Relaxed point defects in ThCu2Si2 (I4/mmm)

Each is one defect in a periodic cell, named by the atoms that it adds and removes. Nearby atoms may have rearranged, and its site needn't be the most stable one. Unless it was free, the lattice is the bulk crystal's, which may come from another functional.

One interstitial H atom (Cu4HSi4Th2), relaxed in r2SCAN with the lattice free:
11
Lattice="4.1318 4.1793 0.0063 -8.2544 -8.3524 9.7495 14.4433 10.4431 -14.6235" pbc="T T T"
Si 16.458 12.644 -13.455
Si 14.421 10.548 -10.964
Th 12.343 8.401 -9.808
Si 10.268 6.22 -8.587
Cu 10.303 8.227 -7.228
Si 8.241 4.309 -6.119
Th 10.289 6.309 -4.894
Cu 6.14 4.302 -2.49
Cu 4.118 2.118 -2.441
H 2.03 0.455 0.873
Cu -0.058 -1.962 2.383
